Relaxed structures from a DFT study of a vacancy of O at the 180° domain wall on (100) in tetragonal PbTiO3

They can include metastable forms and reference structures, such as a clean host or a free molecule. Learned potentials proposed many of the starting structures, and made any amorphous part.

The defect with the wall at one place (O242Pb81Ti81, charge +2), relaxed in r2SCAN+rVV10:
404
Lattice="12.3987 0 0 0 11.7158 0 0.0004 0.0001 35.1343" pbc="T T T"
O 2.004 1.874 0.007
O 6.136 1.874 0.007
O 10.27 1.873 0.007
O 2.004 5.779 0.007
O 6.136 5.779 0.007
O 10.27 5.779 0.007
O 2.004 9.685 0.007
O 6.136 9.685 0.007
O 10.269 9.684 0.007
O 0.058 1.921 1.937
O 4.191 1.92 1.938
O 8.324 1.92 1.937
Ti 1.87 2.008 1.935
Ti 6.003 2.008 1.935
Ti 10.136 2.008 1.936
O 0.058 5.826 1.937
O 4.191 5.826 1.938
O 8.324 5.826 1.938
Ti 1.87 5.913 1.935
Ti 6.003 5.913 1.936
Ti 10.136 5.913 1.936
O 0.058 9.731 1.938
O 4.191 9.731 1.938
O 8.323 9.731 1.938
Ti 1.87 9.818 1.935
Ti 6.003 9.818 1.935
Ti 10.135 9.819 1.937
O 2.127 3.882 1.982
O 6.259 3.882 1.981
O 10.393 3.882 1.98
O 2.127 7.787 1.982
O 6.259 7.787 1.982
O 10.393 7.787 1.981
O 2.127 11.692 1.982
O 6.26 11.692 1.982
O 10.393 11.692 1.981
Pb 3.763 0.036 3.87
Pb 7.895 0.036 3.873
Pb 12.028 0.035 3.873
O 2.174 1.927 3.918
O 6.306 1.927 3.917
O 10.44 1.927 3.916
Pb 3.763 3.942 3.872
Pb 7.895 3.941 3.873
Pb 12.029 3.941 3.872
O 2.175 5.834 3.918
O 6.306 5.833 3.918
O 10.44 5.833 3.917
Pb 3.763 7.847 3.872
Pb 7.895 7.847 3.873
Pb 12.028 7.848 3.873
O 2.174 9.739 3.918
O 6.306 9.738 3.919
O 10.44 9.738 3.918
Ti 1.865 1.959 5.84
Ti 5.997 1.96 5.841
Ti 10.13 1.96 5.841
Ti 1.865 5.866 5.841
Ti 5.998 5.866 5.842
Ti 10.131 5.866 5.841
Ti 1.865 9.77 5.843
Ti 5.997 9.771 5.843
Ti 10.131 9.77 5.846
O 0.093 1.938 5.87
O 4.224 1.938 5.872
O 8.358 1.938 5.87
O 2.187 3.894 5.879
O 6.319 3.894 5.877
O 10.454 3.894 5.875
O 0.092 5.842 5.87
O 4.225 5.843 5.873
O 8.358 5.842 5.87
O 2.187 7.8 5.88
O 6.319 7.8 5.879
O 10.453 7.8 5.878
O 0.093 9.749 5.872
O 4.224 9.749 5.873
O 8.358 9.749 5.874
O 2.188 11.705 5.879
O 6.32 11.705 5.878
O 10.454 11.705 5.877
Pb 3.776 0.025 7.767
Pb 7.909 0.023 7.767
Pb 12.041 0.022 7.767
O 2.194 1.933 7.824
O 6.327 1.932 7.822
O 10.461 1.933 7.821
Pb 3.777 3.935 7.763
Pb 7.91 3.934 7.764
Pb 12.045 3.934 7.761
O 2.195 5.837 7.823
O 6.329 5.836 7.821
O 10.462 5.834 7.819
Pb 3.778 7.84 7.769
Pb 7.911 7.843 7.769
Pb 12.042 7.844 7.77
O 2.194 9.745 7.826
O 6.327 9.745 7.823
O 10.465 9.745 7.822
Ti 6.037 1.999 9.75
Ti 10.173 5.908 9.749
O 0.1 1.933 9.815
O 4.232 1.93 9.816
O 8.367 1.934 9.816
Ti 1.903 1.996 9.752
Ti 10.173 1.997 9.75
O 2.186 3.887 9.787
O 6.318 3.886 9.78
O 10.455 3.886 9.78
O 0.1 5.831 9.81
O 4.233 5.834 9.811
O 8.366 5.829 9.811
Ti 1.904 5.91 9.753
Ti 6.038 5.909 9.751
O 2.184 7.795 9.778
O 6.314 7.794 9.774
O 10.444 7.792 9.772
O 0.099 9.742 9.818
O 4.234 9.742 9.818
O 8.364 9.742 9.81
Ti 1.903 9.808 9.76
Ti 6.039 9.809 9.759
Ti 10.171 9.812 9.767
O 2.186 11.698 9.784
O 6.319 11.699 9.78
O 10.448 11.7 9.779
Pb 4.021 0.145 11.647
Pb 8.166 0.154 11.646
Pb 4.026 4.054 11.632
Pb 8.176 4.058 11.634
Pb 12.298 4.051 11.626
Pb 12.301 0.144 11.665
O 2.103 1.881 11.725
O 6.234 1.886 11.721
O 10.371 1.889 11.72
O 2.105 5.797 11.722
O 6.232 5.79 11.718
O 10.368 5.786 11.716
Pb 4.034 7.971 11.661
Pb 8.195 7.972 11.655
Pb 12.3 7.977 11.674
O 2.101 9.695 11.733
O 6.232 9.694 11.727
O 10.354 9.69 11.722
Ti 2.208 2.002 13.642
Ti 6.322 2.01 13.63
Ti 10.481 2.003 13.636
Ti 2.209 5.887 13.638
Ti 6.331 5.886 13.627
Ti 10.486 5.884 13.633
O 12.28 9.728 13.647
Ti 6.344 9.8 13.648
O 4.026 1.904 13.673
O 8.147 1.904 13.674
O 12.293 1.905 13.671
O 1.971 3.881 13.705
O 6.088 3.882 13.696
O 10.233 3.882 13.696
O 4.021 5.84 13.672
O 8.148 5.842 13.673
O 12.293 5.839 13.668
O 1.939 7.785 13.718
O 6.091 7.783 13.708
O 10.215 7.779 13.691
O 4.002 9.726 13.691
O 8.159 9.722 13.683
Ti 2.194 9.801 13.664
Ti 10.471 9.805 13.674
O 1.946 11.686 13.716
O 6.1 11.685 13.71
O 10.218 11.689 13.697
Pb 0.304 0.066 15.549
Pb 4.432 0.071 15.537
Pb 8.511 0.131 15.479
Pb 8.535 7.729 15.478
Pb 0.312 7.777 15.541
Pb 4.448 7.782 15.544
O 1.888 1.911 15.632
O 6.035 1.92 15.631
O 10.159 1.924 15.626
Pb 0.312 3.926 15.608
Pb 4.449 3.934 15.607
Pb 8.594 3.928 15.606
O 1.883 5.847 15.635
O 6.032 5.835 15.634
O 10.162 5.838 15.628
O 6.047 9.73 15.644
O 1.838 9.739 15.684
O 10.237 9.729 15.666
Ti 6.223 9.77 17.545
Ti 2.199 1.937 17.562
O 3.968 1.911 17.575
Ti 6.346 1.948 17.56
O 8.12 1.915 17.574
Ti 10.476 1.932 17.558
O 12.247 1.95 17.573
O 1.902 3.889 17.584
O 6.022 3.889 17.585
O 10.151 3.89 17.582
O 12.248 5.827 17.576
Ti 2.197 5.867 17.562
O 3.966 5.862 17.576
Ti 6.351 5.868 17.56
O 8.125 5.862 17.576
Ti 10.478 5.877 17.559
O 1.84 7.843 17.583
O 6.035 7.8 17.59
O 10.222 7.83 17.593
O 4.089 9.747 17.571
O 8.13 9.75 17.568
Ti 2.332 9.757 17.563
Ti 9.946 9.765 17.553
O 1.84 11.653 17.583
O 6.038 11.689 17.586
O 10.222 11.665 17.588
O 1.867 1.921 19.524
O 6.018 1.931 19.528
O 10.143 1.935 19.531
Pb 0.297 3.898 19.494
Pb 4.441 3.902 19.499
Pb 8.583 3.901 19.494
O 6.018 5.845 19.53
O 10.144 5.845 19.533
O 1.865 5.86 19.525
O 1.825 9.748 19.474
O 6.027 9.747 19.524
O 10.207 9.747 19.496
Pb 0.299 0.045 19.558
Pb 4.44 0.036 19.556
Pb 8.526 0.095 19.609
Pb 0.299 7.749 19.563
Pb 8.536 7.708 19.604
Pb 4.448 7.764 19.552
O 3.954 9.751 21.45
Ti 10.47 9.754 21.44
O 3.976 1.93 21.468
O 8.106 1.926 21.467
O 12.246 1.929 21.468
Ti 2.205 1.952 21.48
Ti 6.329 1.956 21.488
Ti 10.476 1.953 21.485
O 1.89 3.893 21.469
O 6.016 3.892 21.481
O 10.156 3.893 21.482
Ti 2.205 5.837 21.48
Ti 6.332 5.836 21.487
Ti 10.476 5.837 21.486
O 3.976 5.853 21.47
O 8.107 5.858 21.469
O 12.246 5.857 21.468
O 1.865 7.799 21.458
O 6.018 7.797 21.474
O 10.143 7.796 21.477
Ti 2.187 9.753 21.453
Ti 6.344 9.754 21.456
O 8.116 9.752 21.458
O 12.237 9.751 21.483
O 1.866 11.702 21.457
O 6.017 11.704 21.474
O 10.143 11.707 21.477
O 1.884 1.938 23.423
O 6.013 1.942 23.429
O 10.151 1.942 23.43
Pb 0.302 3.896 23.44
Pb 4.426 3.897 23.445
Pb 8.567 3.896 23.442
O 1.884 5.848 23.423
O 6.013 5.844 23.429
O 10.15 5.844 23.43
Pb 0.296 7.81 23.425
Pb 4.434 7.811 23.427
Pb 8.571 7.812 23.434
O 1.886 9.752 23.415
O 6.011 9.751 23.422
O 10.145 9.752 23.427
Pb 0.296 11.698 23.425
Pb 4.433 11.697 23.428
Pb 8.571 11.697 23.435
Ti 2.204 1.941 25.379
O 3.973 1.943 25.38
Ti 6.337 1.943 25.381
O 8.107 1.945 25.381
Ti 10.473 1.944 25.381
O 12.242 1.945 25.379
O 1.881 3.895 25.374
O 6.011 3.895 25.38
O 10.146 3.895 25.38
O 3.973 5.846 25.379
O 8.107 5.844 25.381
O 12.242 5.844 25.379
Ti 2.204 5.853 25.379
Ti 6.337 5.851 25.381
Ti 10.473 5.851 25.382
O 1.882 7.801 25.377
O 6.013 7.8 25.379
O 10.15 7.8 25.382
Ti 2.204 9.755 25.371
O 3.974 9.753 25.376
Ti 6.336 9.755 25.373
O 8.106 9.753 25.379
Ti 10.473 9.755 25.367
O 12.244 9.753 25.372
O 1.882 11.705 25.377
O 6.013 11.705 25.379
O 10.15 11.706 25.382
O 1.881 1.942 27.332
O 6.013 1.941 27.334
O 10.148 1.943 27.334
Pb 0.299 3.902 27.326
Pb 4.429 3.902 27.328
Pb 8.563 3.902 27.327
O 1.881 5.847 27.332
O 6.013 5.847 27.334
O 10.148 5.846 27.334
Pb 0.298 7.81 27.325
Pb 4.43 7.809 27.325
Pb 8.565 7.811 27.325
O 1.881 9.752 27.33
O 6.012 9.752 27.331
O 10.147 9.752 27.332
Pb 0.298 11.71 27.324
Pb 4.43 11.711 27.325
Pb 8.565 11.709 27.325
O 3.97 1.941 29.291
O 8.104 1.941 29.291
O 12.237 1.941 29.291
Ti 2.2 1.954 29.28
Ti 6.333 1.954 29.281
Ti 10.466 1.954 29.281
O 1.877 3.896 29.286
O 6.009 3.896 29.287
O 10.143 3.896 29.288
O 3.97 5.847 29.291
O 8.104 5.846 29.291
O 12.237 5.846 29.291
Ti 2.2 5.86 29.281
Ti 6.333 5.86 29.281
Ti 10.466 5.859 29.281
O 1.876 7.802 29.286
O 6.009 7.801 29.287
O 10.143 7.801 29.287
Ti 2.2 9.765 29.278
O 3.971 9.752 29.29
Ti 6.332 9.764 29.278
O 8.104 9.752 29.289
Ti 10.466 9.765 29.277
O 12.238 9.752 29.289
O 1.876 11.707 29.285
O 6.009 11.706 29.287
O 10.143 11.707 29.287
Pb 0.291 0.032 31.218
Pb 4.424 0.032 31.218
Pb 8.558 0.032 31.218
O 1.875 1.932 31.237
O 6.008 1.932 31.238
O 10.142 1.932 31.238
Pb 0.292 3.938 31.219
Pb 4.424 3.938 31.219
Pb 8.557 3.938 31.219
O 1.875 5.838 31.237
O 6.008 5.838 31.238
O 10.142 5.838 31.238
Pb 0.291 7.844 31.219
Pb 4.424 7.843 31.218
Pb 8.558 7.844 31.218
O 1.875 9.743 31.237
O 6.009 9.743 31.237
O 10.141 9.743 31.237
O 3.979 1.927 33.225
O 8.112 1.927 33.225
O 12.245 1.927 33.225
Ti 2.17 2.012 33.186
Ti 6.303 2.012 33.186
Ti 10.436 2.012 33.186
O 1.902 3.886 33.184
O 6.035 3.886 33.185
O 10.169 3.886 33.184
O 3.979 5.833 33.225
O 8.112 5.833 33.225
O 12.245 5.832 33.225
Ti 2.17 5.918 33.186
Ti 6.303 5.918 33.186
Ti 10.436 5.917 33.186
O 1.902 7.791 33.184
O 6.035 7.792 33.185
O 10.168 7.791 33.185
O 3.979 9.738 33.225
O 8.112 9.738 33.225
O 12.245 9.738 33.225
Ti 2.169 9.823 33.186
Ti 6.303 9.823 33.185
Ti 10.435 9.823 33.185
O 1.902 11.696 33.184
O 6.035 11.696 33.184
O 10.168 11.696 33.184
Pb 4.117 0.192 35.107
Pb 8.251 0.192 35.108
Pb 12.381 0.192 35.108
Pb 4.117 4.097 35.108
Pb 8.249 4.098 35.109
Pb 12.382 4.098 35.109
Pb 4.117 8.003 35.107
Pb 8.251 8.003 35.108
Pb 12.38 8.004 35.109

The defect with the wall at one place (O242Pb81Ti81, charge +2), relaxed in r2SCAN+rVV10:
404
Lattice="12.3987 0 0 0 11.7158 0 0.0004 0.0001 35.1343" pbc="T T T"
O 2.013 1.873 0.005
O 6.147 1.873 0.005
O 10.28 1.874 0.005
O 2.013 5.779 0.005
O 6.147 5.779 0.005
O 10.28 5.779 0.005
O 2.013 9.684 0.005
O 6.147 9.684 0.005
O 10.28 9.684 0.005
O 0.058 1.922 1.932
O 4.191 1.923 1.931
O 8.324 1.923 1.931
Ti 1.869 2.01 1.939
Ti 6.001 2.01 1.938
Ti 10.135 2.01 1.937
O 0.058 5.828 1.932
O 4.19 5.828 1.931
O 8.324 5.828 1.931
Ti 1.869 5.915 1.939
Ti 6.001 5.915 1.938
Ti 10.135 5.915 1.937
O 0.058 9.733 1.932
O 4.191 9.733 1.931
O 8.324 9.733 1.931
Ti 1.869 9.82 1.939
Ti 6.002 9.82 1.938
Ti 10.135 9.82 1.937
O 2.128 3.883 1.976
O 6.261 3.883 1.975
O 10.394 3.883 1.977
O 2.128 7.788 1.976
O 6.261 7.789 1.976
O 10.394 7.788 1.977
O 2.128 11.694 1.976
O 6.261 11.694 1.976
O 10.394 11.694 1.977
Pb 3.754 0.032 3.886
Pb 7.888 0.033 3.883
Pb 12.021 0.033 3.883
O 2.167 1.929 3.914
O 6.301 1.93 3.914
O 10.434 1.929 3.915
Pb 3.754 3.938 3.885
Pb 7.888 3.938 3.883
Pb 12.021 3.939 3.882
O 2.167 5.835 3.914
O 6.3 5.835 3.914
O 10.434 5.835 3.915
Pb 3.754 7.845 3.886
Pb 7.888 7.844 3.883
Pb 12.022 7.845 3.883
O 2.167 9.741 3.915
O 6.3 9.741 3.914
O 10.434 9.741 3.915
Ti 1.85 1.954 5.844
Ti 5.983 1.953 5.843
Ti 10.118 1.954 5.843
Ti 1.85 5.859 5.844
Ti 5.983 5.86 5.843
Ti 10.118 5.859 5.842
Ti 1.85 9.765 5.847
Ti 5.984 9.764 5.843
Ti 10.118 9.764 5.842
O 0.079 1.941 5.865
O 4.212 1.941 5.864
O 8.347 1.941 5.864
O 2.172 3.896 5.872
O 6.307 3.895 5.873
O 10.44 3.896 5.875
O 0.079 5.846 5.865
O 4.212 5.846 5.863
O 8.347 5.846 5.864
O 2.172 7.801 5.873
O 6.307 7.801 5.872
O 10.44 7.801 5.875
O 0.079 9.752 5.867
O 4.213 9.752 5.865
O 8.347 9.751 5.864
O 2.173 11.706 5.873
O 6.307 11.706 5.873
O 10.44 11.706 5.875
Pb 7.895 -0.001 7.778
O 2.174 1.942 7.82
O 6.311 1.942 7.819
O 10.443 1.942 7.822
Pb 3.759 3.904 7.781
Pb 7.895 3.904 7.776
Pb 12.027 3.904 7.779
O 2.174 5.848 7.819
O 6.311 5.848 7.819
O 10.443 5.848 7.822
Pb 3.757 7.812 7.783
Pb 7.895 7.808 7.778
Pb 12.028 7.81 7.78
O 2.174 9.753 7.823
O 6.311 9.753 7.82
O 10.442 9.753 7.824
Pb 3.757 11.712 7.784
Pb 12.027 11.714 7.781
Ti 1.856 1.948 9.749
Ti 5.992 1.948 9.746
Ti 10.13 1.945 9.75
Ti 1.857 5.852 9.748
Ti 5.991 5.852 9.745
Ti 10.13 5.856 9.748
Ti 5.996 9.759 9.746
Ti 10.128 9.759 9.749
O 0.085 1.946 9.78
O 4.222 1.947 9.777
O 8.358 1.943 9.78
O 2.179 3.897 9.779
O 6.319 3.897 9.781
O 10.447 3.898 9.789
O 0.086 5.848 9.78
O 4.221 5.846 9.775
O 8.358 5.85 9.78
O 2.18 7.802 9.78
O 6.32 7.802 9.781
O 10.45 7.805 9.785
O 0.085 9.753 9.79
Ti 1.857 9.759 9.761
O 4.226 9.754 9.777
O 8.358 9.753 9.779
O 2.179 11.708 9.78
O 6.319 11.707 9.781
O 10.449 11.705 9.787
Pb 3.758 0.001 11.677
Pb 7.904 0.006 11.668
Pb 12.038 0.003 11.684
O 2.182 1.945 11.724
O 6.327 1.94 11.722
O 10.453 1.936 11.73
Pb 3.758 3.903 11.673
Pb 7.913 3.906 11.658
Pb 12.033 3.904 11.671
O 2.182 5.845 11.724
O 6.325 5.849 11.723
O 10.452 5.857 11.732
Pb 3.76 7.819 11.67
Pb 7.902 7.813 11.663
Pb 12.041 7.816 11.675
O 6.334 9.749 11.731
O 10.445 9.749 11.748
O 2.196 9.751 11.727
O 0.081 1.937 13.71
O 4.228 1.941 13.706
O 8.354 1.931 13.711
Ti 1.868 1.968 13.664
Ti 6.024 1.992 13.653
Ti 10.149 1.977 13.667
O 2.174 3.897 13.682
O 6.309 3.895 13.671
O 10.432 3.897 13.681
O 4.228 5.847 13.716
Ti 6.024 5.841 13.651
O 8.357 5.849 13.714
O 0.084 5.854 13.714
Ti 1.873 5.858 13.658
Ti 10.15 5.853 13.66
O 2.201 7.797 13.681
O 6.32 7.799 13.689
O 10.471 7.803 13.718
O 0.104 9.749 13.69
O 4.228 9.748 13.709
Ti 1.884 9.775 13.689
Ti 6.011 9.78 13.658
Ti 10.174 9.773 13.673
O 2.195 11.708 13.677
O 6.319 11.703 13.682
O 10.467 11.703 13.705
O 8.393 9.75 13.76
Pb 3.934 0.133 15.502
Pb 7.999 0.111 15.512
Pb 3.927 7.785 15.478
Pb 7.967 7.811 15.508
Pb 12.114 7.806 15.534
Pb 12.113 0.064 15.557
O 2.131 1.923 15.614
O 6.246 1.906 15.615
O 10.393 1.923 15.62
Pb 3.927 3.965 15.595
Pb 8.137 3.991 15.629
Pb 12.218 3.958 15.618
O 2.129 5.835 15.616
O 6.267 5.833 15.612
O 10.396 5.825 15.621
O 2.124 9.733 15.65
O 6.267 9.732 15.626
O 10.558 9.751 15.692
O 8.186 9.753 17.527
O 4 1.9 17.583
O 8.146 1.939 17.58
Ti 2.19 1.965 17.563
Ti 6.336 2 17.566
Ti 10.473 1.972 17.579
O 12.283 1.977 17.584
O 1.991 3.888 17.585
O 6.084 3.888 17.579
O 10.218 3.89 17.581
O 8.16 5.835 17.575
O 12.285 5.801 17.58
Ti 2.194 5.907 17.565
O 4.001 5.87 17.581
Ti 6.342 5.906 17.57
Ti 10.476 5.903 17.582
O 1.926 7.846 17.584
O 6.14 7.793 17.581
O 10.352 7.838 17.568
Ti 2.368 9.78 17.562
O 4.151 9.752 17.572
Ti 6.183 9.819 17.552
Ti 9.977 9.785 17.559
O 1.919 11.643 17.582
O 6.133 11.685 17.583
O 10.331 11.662 17.578
Pb 0.319 0.055 19.545
O 1.89 1.917 19.527
O 6.032 1.929 19.529
O 10.159 1.933 19.532
Pb 0.313 3.918 19.49
Pb 4.438 3.929 19.495
Pb 8.583 3.926 19.501
O 6.034 5.843 19.531
O 1.889 5.861 19.527
O 10.163 5.856 19.53
O 1.844 9.744 19.474
O 6.073 9.739 19.517
O 10.212 9.739 19.489
Pb 4.435 0.085 19.572
Pb 8.521 0.115 19.609
Pb 8.531 7.744 19.624
Pb 0.321 7.768 19.568
Pb 4.463 7.773 19.563
O 3.975 9.752 21.435
Ti 10.482 9.764 21.444
O 3.991 1.927 21.456
O 8.119 1.929 21.457
O 12.263 1.93 21.462
Ti 2.215 1.96 21.483
Ti 6.341 1.968 21.493
Ti 10.492 1.96 21.488
O 1.91 3.897 21.469
O 6.031 3.897 21.478
O 10.174 3.899 21.476
Ti 2.22 5.845 21.485
Ti 6.344 5.842 21.495
Ti 10.49 5.846 21.492
O 3.994 5.86 21.459
O 8.122 5.865 21.457
O 12.261 5.865 21.463
O 1.884 7.803 21.457
O 6.035 7.8 21.471
O 10.153 7.801 21.474
Ti 2.205 9.761 21.452
Ti 6.355 9.765 21.456
O 8.13 9.752 21.453
O 12.25 9.752 21.475
O 1.885 11.704 21.455
O 6.034 11.708 21.47
O 10.155 11.709 21.47
O 1.897 1.941 23.42
O 6.024 1.945 23.426
O 10.163 1.946 23.425
Pb 0.316 3.902 23.448
O 6.026 5.846 23.427
O 10.163 5.848 23.427
O 1.898 5.851 23.421
Pb 0.311 7.817 23.431
Pb 4.447 7.819 23.436
Pb 8.584 7.82 23.443
O 1.902 9.754 23.411
O 6.022 9.754 23.42
O 10.158 9.756 23.422
Pb 0.312 11.701 23.428
Pb 4.446 11.703 23.438
Pb 8.585 11.703 23.441
Pb 4.437 3.903 23.457
Pb 8.583 3.901 23.45
Ti 2.215 1.944 25.384
O 3.984 1.946 25.375
Ti 6.349 1.947 25.387
O 8.118 1.949 25.376
Ti 10.485 1.947 25.386
O 12.254 1.949 25.375
O 1.893 3.898 25.369
O 6.022 3.898 25.375
O 10.158 3.898 25.374
O 3.985 5.848 25.376
O 8.119 5.847 25.378
O 12.254 5.847 25.376
Ti 2.215 5.857 25.384
Ti 6.349 5.855 25.388
Ti 10.485 5.854 25.387
O 1.894 7.804 25.374
O 6.025 7.803 25.375
O 10.161 7.803 25.377
Ti 2.215 9.758 25.375
O 3.986 9.755 25.373
Ti 6.347 9.759 25.377
O 8.118 9.756 25.374
Ti 10.485 9.759 25.371
O 12.256 9.756 25.369
O 1.894 11.708 25.373
O 6.024 11.709 25.375
O 10.161 11.71 25.377
O 1.891 1.944 27.329
O 6.023 1.944 27.33
O 10.158 1.945 27.33
Pb 0.309 3.905 27.334
Pb 4.439 3.905 27.337
Pb 8.573 3.905 27.335
O 1.891 5.849 27.329
O 6.023 5.849 27.331
O 10.159 5.848 27.33
Pb 0.309 7.813 27.332
Pb 4.44 7.813 27.333
Pb 8.576 7.815 27.333
O 1.891 9.755 27.327
O 6.022 9.754 27.328
O 10.158 9.755 27.328
Pb 0.308 11.713 27.332
Pb 4.44 11.713 27.333
Pb 8.576 11.712 27.332
O 3.979 1.943 29.288
O 8.113 1.943 29.288
O 12.246 1.943 29.288
Ti 2.209 1.956 29.285
Ti 6.342 1.956 29.286
Ti 10.475 1.956 29.285
O 1.886 3.898 29.282
O 6.018 3.898 29.282
O 10.152 3.898 29.283
O 3.979 5.848 29.288
O 8.113 5.848 29.288
O 12.246 5.848 29.288
Ti 2.209 5.862 29.285
Ti 6.342 5.862 29.286
Ti 10.476 5.862 29.286
O 1.885 7.803 29.281
O 6.018 7.803 29.282
O 10.152 7.803 29.282
Ti 2.208 9.767 29.283
O 3.979 9.754 29.286
Ti 6.342 9.767 29.283
O 8.113 9.754 29.285
Ti 10.476 9.767 29.281
O 12.247 9.754 29.285
O 1.885 11.708 29.281
O 6.018 11.708 29.282
O 10.152 11.708 29.282
Pb 0.299 0.034 31.227
Pb 4.432 0.034 31.227
Pb 8.565 0.034 31.227
O 1.883 1.932 31.234
O 6.016 1.932 31.234
O 10.149 1.932 31.234
Pb 0.299 3.94 31.228
Pb 4.432 3.94 31.228
Pb 8.565 3.94 31.228
O 1.883 5.838 31.234
O 6.016 5.838 31.234
O 10.149 5.839 31.234
Pb 0.299 7.846 31.227
Pb 4.432 7.846 31.227
Pb 8.565 7.846 31.227
O 1.883 9.743 31.233
O 6.016 9.743 31.233
O 10.15 9.743 31.233
O 3.986 1.927 33.221
O 8.119 1.927 33.221
O 12.252 1.927 33.221
Ti 2.176 2.014 33.19
Ti 6.309 2.014 33.19
Ti 10.442 2.014 33.19
O 1.911 3.886 33.178
O 6.045 3.886 33.178
O 10.178 3.886 33.178
O 3.986 5.832 33.221
O 8.119 5.832 33.221
O 12.252 5.832 33.221
Ti 2.176 5.919 33.19
Ti 6.309 5.919 33.19
Ti 10.442 5.919 33.19
O 1.911 7.792 33.178
O 6.044 7.792 33.178
O 10.177 7.792 33.179
O 3.986 9.737 33.221
O 8.119 9.737 33.221
O 12.252 9.737 33.221
Ti 2.176 9.824 33.189
Ti 6.309 9.824 33.189
Ti 10.442 9.824 33.188
O 1.911 11.697 33.179
O 6.045 11.697 33.178
O 10.177 11.697 33.178
Pb 4.105 0.196 35.12
Pb 8.238 0.196 35.12
Pb 12.373 0.196 35.119
Pb 4.105 4.102 35.121
Pb 8.237 4.102 35.121
Pb 12.372 4.102 35.119
Pb 4.105 8.007 35.12
Pb 8.238 8.007 35.119
Pb 12.373 8.007 35.119
